Relaxed structures from a DFT study of RhCl adsorbed on Rh(111) precovered with 15.9 Si per nm²

They can include metastable forms and reference structures, such as a clean host or a free molecule. Learned potentials proposed many of the starting structures, and made any amorphous part.

A slab (ClRh65Si16), relaxed in rev-vdW-DF2 with the first 32 atoms held:
82
Lattice="10.7803 0 0 -5.3901 9.336 0 0 0 25" pbc="T T F"
Rh 0 1.556 6
Rh 2.695 1.556 6
Rh 5.39 1.556 6
Rh 8.085 1.556 6
Rh -1.347 3.89 6
Rh 1.347 3.89 6
Rh 4.043 3.89 6
Rh 6.738 3.89 6
Rh -2.695 6.224 6
Rh 0 6.224 6
Rh 2.695 6.224 6
Rh 5.39 6.224 6
Rh -4.043 8.558 6
Rh -1.348 8.558 6
Rh 1.348 8.558 6
Rh 4.043 8.558 6
Rh 1.347 0.778 8.2
Rh 4.043 0.778 8.2
Rh 6.738 0.778 8.2
Rh 9.433 0.778 8.2
Rh 0 3.112 8.2
Rh 2.695 3.112 8.2
Rh 5.39 3.112 8.2
Rh 8.085 3.112 8.2
Rh -1.347 5.446 8.2
Rh 1.347 5.446 8.2
Rh 4.043 5.446 8.2
Rh 6.738 5.446 8.2
Rh -2.695 7.78 8.2
Rh 0 7.78 8.2
Rh 2.695 7.78 8.2
Rh 5.39 7.78 8.2
Rh -0.007 0.012 10.386
Rh 2.686 0.005 10.36
Rh 5.385 0.008 10.359
Rh 8.082 0.005 10.358
Rh -1.348 2.334 10.385
Rh 1.333 2.334 10.386
Rh 4.039 2.34 10.366
Rh 6.732 2.34 10.366
Rh -0.006 4.668 10.358
Rh 2.694 4.67 10.361
Rh 5.387 4.67 10.376
Rh 8.077 4.67 10.366
Rh -1.357 7.003 10.359
Rh 1.345 7.003 10.357
Rh 4.04 7.002 10.361
Rh 6.731 7.002 10.366
Rh 2.709 1.543 12.642
Rh 8.072 1.543 12.641
Rh -1.343 3.907 12.641
Rh 1.344 3.911 12.631
Rh 0.001 6.235 12.614
Rh 2.698 6.223 12.639
Rh 4.022 8.55 12.631
Rh -4.025 8.552 12.642
Rh -1.338 8.553 12.619
Rh 1.339 8.552 12.614
Rh 5.39 1.556 12.66
Rh 4.04 3.889 12.653
Rh 6.74 3.889 12.661
Rh -2.695 6.224 12.66
Rh 5.39 6.227 12.653
Rh 0.003 1.554 12.785
Si 1.579 2.482 14.52
Si 9.21 2.462 14.521
Si 5.378 9.062 14.52
Si 4.079 2.334 14.614
Si 6.7 2.319 14.612
Si -2.7 4.708 14.612
Si 2.709 4.715 14.609
Si 5.389 4.669 14.582
Si 0.01 4.768 14.563
Si -4.024 6.97 14.614
Si -1.332 7.009 14.588
Si 1.352 6.999 14.582
Si 4.009 6.967 14.609
Si -2.619 9.292 14.56
Si 0.002 9.319 14.588
Si 2.613 9.277 14.563
Rh 0.011 1.549 15.853
Cl 0.03 1.529 18.105

A slab (ClRh65Si16), relaxed in rev-vdW-DF2 with the first 32 atoms held:
82
Lattice="10.7803 0 0 -5.3901 9.336 0 0 0 25" pbc="T T F"
Rh 0 1.556 6
Rh 2.695 1.556 6
Rh 5.39 1.556 6
Rh 8.085 1.556 6
Rh -1.347 3.89 6
Rh 1.347 3.89 6
Rh 4.043 3.89 6
Rh 6.738 3.89 6
Rh -2.695 6.224 6
Rh 0 6.224 6
Rh 2.695 6.224 6
Rh 5.39 6.224 6
Rh -4.043 8.558 6
Rh -1.348 8.558 6
Rh 1.348 8.558 6
Rh 4.043 8.558 6
Rh 1.347 0.778 8.2
Rh 4.043 0.778 8.2
Rh 6.738 0.778 8.2
Rh 9.433 0.778 8.2
Rh 0 3.112 8.2
Rh 2.695 3.112 8.2
Rh 5.39 3.112 8.2
Rh 8.085 3.112 8.2
Rh -1.347 5.446 8.2
Rh 1.347 5.446 8.2
Rh 4.043 5.446 8.2
Rh 6.738 5.446 8.2
Rh -2.695 7.78 8.2
Rh 0 7.78 8.2
Rh 2.695 7.78 8.2
Rh 5.39 7.78 8.2
Rh 2.687 0.002 10.366
Rh 5.384 0.001 10.358
Rh 8.084 0.002 10.361
Rh 10.777 0.002 10.376
Rh 1.341 2.334 10.366
Rh 4.033 2.335 10.359
Rh 6.735 2.335 10.357
Rh 9.43 2.334 10.361
Rh -2.698 4.673 10.358
Rh -0.007 4.68 10.386
Rh 2.686 4.673 10.36
Rh 5.385 4.676 10.359
Rh -1.348 7.002 10.385
Rh 1.333 7.002 10.386
Rh 4.039 7.008 10.366
Rh 6.732 7.008 10.366
Rh 5.391 1.567 12.614
Rh 8.088 1.555 12.639
Rh -1.367 3.882 12.631
Rh 1.365 3.885 12.642
Rh 4.052 3.885 12.619
Rh 6.729 3.884 12.614
Rh -2.708 6.212 12.641
Rh 2.709 6.211 12.642
Rh -1.343 8.575 12.641
Rh 1.344 8.579 12.631
Rh 0 1.559 12.653
Rh 2.695 1.557 12.66
Rh 5.389 6.224 12.66
Rh -4.041 8.557 12.661
Rh 4.04 8.557 12.653
Rh 0.003 6.223 12.785
Si -0.012 4.395 14.52
Si -1.572 7.132 14.521
Si 1.578 7.149 14.52
Si 2.689 0.041 14.612
Si 8.099 0.047 14.609
Si 10.779 0.001 14.582
Si 5.4 0.1 14.563
Si 1.365 2.303 14.614
Si 4.058 2.341 14.588
Si 6.742 2.332 14.582
Si 9.399 2.299 14.609
Si 2.773 4.623 14.56
Si 8.004 4.609 14.563
Si 5.392 4.651 14.588
Si 4.078 7.002 14.614
Si 6.699 6.987 14.612
Rh 0.01 6.218 15.853
Cl 0.037 6.204 18.105

A slab (ClRh65Si16), relaxed in rev-vdW-DF2 with the first 32 atoms held:
82
Lattice="10.7803 0 0 -5.3901 9.336 0 0 0 25" pbc="T T F"
Rh 0 1.556 6
Rh 2.695 1.556 6
Rh 5.39 1.556 6
Rh 8.085 1.556 6
Rh -1.347 3.89 6
Rh 1.347 3.89 6
Rh 4.043 3.89 6
Rh 6.738 3.89 6
Rh -2.695 6.224 6
Rh 0 6.224 6
Rh 2.695 6.224 6
Rh 5.39 6.224 6
Rh -4.043 8.558 6
Rh -1.348 8.558 6
Rh 1.348 8.558 6
Rh 4.043 8.558 6
Rh 1.347 0.778 8.2
Rh 4.043 0.778 8.2
Rh 6.738 0.778 8.2
Rh 9.433 0.778 8.2
Rh 0 3.112 8.2
Rh 2.695 3.112 8.2
Rh 5.39 3.112 8.2
Rh 8.085 3.112 8.2
Rh -1.347 5.446 8.2
Rh 1.347 5.446 8.2
Rh 4.043 5.446 8.2
Rh 6.738 5.446 8.2
Rh -2.695 7.78 8.2
Rh 0 7.78 8.2
Rh 2.695 7.78 8.2
Rh 5.39 7.78 8.2
Rh 2.692 0.005 10.361
Rh 5.386 0.004 10.359
Rh 8.076 0.005 10.363
Rh 10.774 0 10.375
Rh -1.35 2.337 10.369
Rh 1.338 2.338 10.369
Rh 4.038 2.336 10.358
Rh 6.732 2.336 10.359
Rh -2.699 4.675 10.371
Rh -0.006 4.672 10.376
Rh 2.687 4.674 10.369
Rh 5.384 4.668 10.361
Rh -1.355 7.002 10.371
Rh 1.343 7.002 10.369
Rh 4.04 7.008 10.375
Rh 6.728 7.008 10.377
Rh 2.695 1.565 12.62
Rh 5.389 1.556 12.635
Rh 8.081 1.566 12.627
Rh 4.035 3.885 12.62
Rh 6.739 3.885 12.624
Rh -1.343 8.559 12.624
Rh 1.337 8.557 12.627
Rh -0.001 1.558 12.67
Rh -1.348 3.892 12.672
Rh 1.345 3.891 12.662
Rh -2.698 6.226 12.686
Rh -0.002 6.223 12.672
Rh 2.693 6.224 12.67
Rh 5.388 6.21 12.661
Rh -4.032 8.568 12.661
Rh 4.029 8.566 12.66
Si 0.002 0.012 14.553
Si 2.751 0.044 14.558
Si 5.387 0.007 14.578
Si 8.029 0.033 14.558
Si 1.369 2.337 14.61
Si 4.038 2.337 14.577
Si 6.729 2.333 14.578
Si 9.419 2.334 14.607
Si 2.703 4.647 14.61
Si 5.38 4.598 14.558
Si 8.066 4.65 14.609
Si 0.007 4.664 14.615
Si -1.341 7.027 14.609
Si 1.341 7.013 14.607
Si 4.033 6.996 14.553
Si 6.73 7.007 14.554
Rh 5.379 7.786 16.214
Cl 5.418 7.757 18.488
